Relaxed structures: F-43m SiGe(110) on P-4m2 Ga2AsP(100) [zincblende (110)]

1 cell of SiGe(110) on 1 of Ga2AsP(100), with [1-10] along [010]; the film is strained by +0.5% and +0.0% in the plane and −0.2% along its normal. The learned potential PET-MAD placed the film on the substrate, for up to three pairs of terminations. DFT then relaxed up to 6 Å on each side of the interface, with the rest of the substrate held and the rest of the film rigid, and the same atoms of each slab alone.

The strained slab of F-43m SiGe(110) alone (Ge12H2Si12), relaxed in r2SCAN+rVV10:
26
Lattice="3.9122 0 0 0 5.5611 0 0 0 36" pbc="T T F"
Ge 3.897 5.544 6.524
Si 1.94 4.361 7.276
Si 3.898 1.13 8.696
Ge 1.942 2.52 8.749
Si 1.942 3.95 10.715
Ge 3.898 5.347 10.692
Si 3.898 1.161 12.666
Ge 1.941 2.549 12.666
Si 1.942 3.941 14.618
Ge 3.897 5.33 14.618
Si 3.898 1.161 16.571
Ge 1.941 2.549 16.57
Si 1.942 3.941 18.523
Ge 3.897 5.33 18.523
Si 3.898 1.161 20.475
Ge 1.941 2.549 20.475
Si 1.942 3.941 22.427
Ge 3.897 5.33 22.427
Si 3.901 1.158 24.38
Ge 1.945 2.548 24.375
Si 1.948 3.938 26.329
Ge 3.904 5.323 26.325
Ge 1.948 2.517 28.237
Si 3.905 1.167 28.252
H 3.906 0.3 29.468
H 1.949 3.401 29.495

The interface (As6Ga12Ge12H2P6Si12), relaxed in r2SCAN+rVV10:
50
Lattice="3.9122 0 0 0 5.5611 0 0 0 60.48" pbc="T T F"
P 1.956 2.947 7.078
Ga 3.911 1.808 7.62
Ga 1.962 4.116 9.146
As 0.005 5.553 9.19
P 1.958 2.796 11.147
Ga 0.002 1.444 11.161
As 0 0 13.108
Ga 1.956 4.122 13.108
Ga 0 1.439 15.064
P 1.956 2.781 15.064
As 0 0 17.02
Ga 1.956 4.122 17.02
Ga 0 1.439 18.976
P 1.956 2.781 18.976
As 0 0 20.932
Ga 1.956 4.122 20.932
Ga 0 1.439 22.888
P 1.956 2.781 22.888
Ga 1.953 4.129 24.83
As 3.909 0.003 24.855
Ga 3.906 1.45 26.813
P 1.95 2.784 26.77
Ga 1.948 4.054 28.76
As 3.904 5.521 28.757
Ge 1.946 2.601 30.718
Si 3.902 1.224 30.765
Si 1.945 3.954 32.688
Ge 3.901 5.34 32.68
Si 3.9 1.177 34.634
Ge 1.944 2.567 34.64
Si 1.944 3.957 36.591
Ge 3.899 5.346 36.591
Si 3.9 1.177 38.543
Ge 1.943 2.565 38.543
Si 1.944 3.957 40.496
Ge 3.899 5.346 40.495
Si 3.9 1.177 42.448
Ge 1.943 2.565 42.448
Si 1.944 3.957 44.4
Ge 3.899 5.346 44.4
Si 3.9 1.177 46.352
Ge 1.943 2.565 46.352
Si 1.947 3.954 48.304
Ge 3.904 5.345 48.3
Ge 1.95 2.558 50.249
Si 3.906 1.174 50.254
Si 1.951 3.964 52.177
Ge 3.907 5.314 52.162
H 3.907 0.637 53.42
H 1.952 3.096 53.393
